Relaxed structures: Ir(001) on MgGa2O4(001) (spinel structure)

The metal film is strained to fit the substrate, and the learned potential PET-MAD placed it. DFT then relaxed the substrate's upper half and the film's two nearest planes, with the rest of the film rigid.

The substrate's slab alone (16 Ga, 8 Mg and 32 O atoms), relaxed in r2SCAN+rVV10:
56
Lattice="5.8832 5.8832 0 -5.8832 5.8832 0 0 0 25.4307" pbc="T T F"
O 0.004 2.979 5.5
O 0.004 5.614 5.52
O -0.006 9.092 5.522
O -0.005 11.727 5.5
O -2.819 3.093 5.712
O 2.822 3.096 5.731
O -3.066 5.73 5.709
O 3.06 5.731 5.735
Mg -1.439 1.466 5.757
Mg 1.44 1.476 5.753
Ga -1.409 4.402 5.764
Ga 1.422 4.412 5.784
Ga -1.426 10.294 5.784
Ga 1.407 10.305 5.764
Mg -0.001 7.354 6.497
O -4.273 4.397 7.688
O -1.611 4.428 7.688
O 1.621 4.428 7.715
O 4.261 4.395 7.716
Ga -2.906 5.873 7.773
Ga 2.908 5.879 7.814
O -4.199 7.348 7.779
O -1.558 7.348 7.798
O 1.556 7.36 7.799
O 4.197 7.361 7.781
Ga -2.91 8.829 7.816
Ga 2.905 8.835 7.774
Mg 0 4.412 8.787
Mg 0 10.296 8.787
Ga -1.467 1.504 9.755
O -2.935 5.97 9.774
O 2.935 6.099 9.793
Ga -4.416 7.321 9.757
Ga -1.461 7.318 9.798
Ga 1.46 7.39 9.798
O -2.936 8.61 9.794
O 2.935 8.739 9.774
O 0.015 0.151 9.858
O -0.016 2.79 9.859
O -0.016 6.023 9.886
O 0.015 8.685 9.886
Mg -2.942 4.413 11.073
O -1.318 1.354 11.843
O 1.317 1.589 11.843
Ga -0.002 2.989 11.79
Mg 2.936 2.972 11.819
Ga 0.009 5.821 11.811
Mg 2.946 5.853 11.819
Ga -0.009 8.887 11.81
Ga 0.001 11.72 11.79
O 1.319 7.23 11.864
O -1.319 7.479 11.863
O -1.205 4.409 12.05
O 1.431 4.408 12.072
O -1.433 10.301 12.072
O 1.203 10.301 12.05

The strained film alone (36 Ir atoms), relaxed in r2SCAN+rVV10:
36
Lattice="5.8832 5.8832 0 -5.8832 5.8832 0 0 0 25.4307" pbc="T T F"
Ir 0.205 1.975 14.4
Ir -1.756 3.937 14.4
Ir 2.166 3.937 14.4
Ir -3.717 5.898 14.4
Ir 0.205 5.898 14.4
Ir 4.127 5.898 14.4
Ir -1.756 7.859 14.4
Ir 2.166 7.859 14.4
Ir 0.205 9.82 14.4
Ir -1.755 1.976 16.17
Ir -3.716 3.937 16.17
Ir 0.206 3.937 16.17
Ir -5.677 5.898 16.17
Ir -1.755 5.898 16.17
Ir 2.167 5.898 16.17
Ir -3.716 7.859 16.17
Ir 0.206 7.859 16.17
Ir -1.755 9.82 16.17
Ir 0.206 1.977 18.068
Ir -1.755 3.938 18.068
Ir 2.167 3.938 18.068
Ir -3.716 5.899 18.068
Ir 0.206 5.899 18.068
Ir 4.128 5.899 18.068
Ir -1.755 7.86 18.068
Ir 2.167 7.86 18.068
Ir 0.206 9.821 18.068
Ir -1.755 1.977 19.985
Ir -3.716 3.938 19.985
Ir 0.206 3.938 19.985
Ir -5.677 5.899 19.985
Ir -1.755 5.899 19.985
Ir 2.167 5.899 19.985
Ir -3.716 7.86 19.985
Ir 0.206 7.86 19.985
Ir -1.755 9.821 19.985
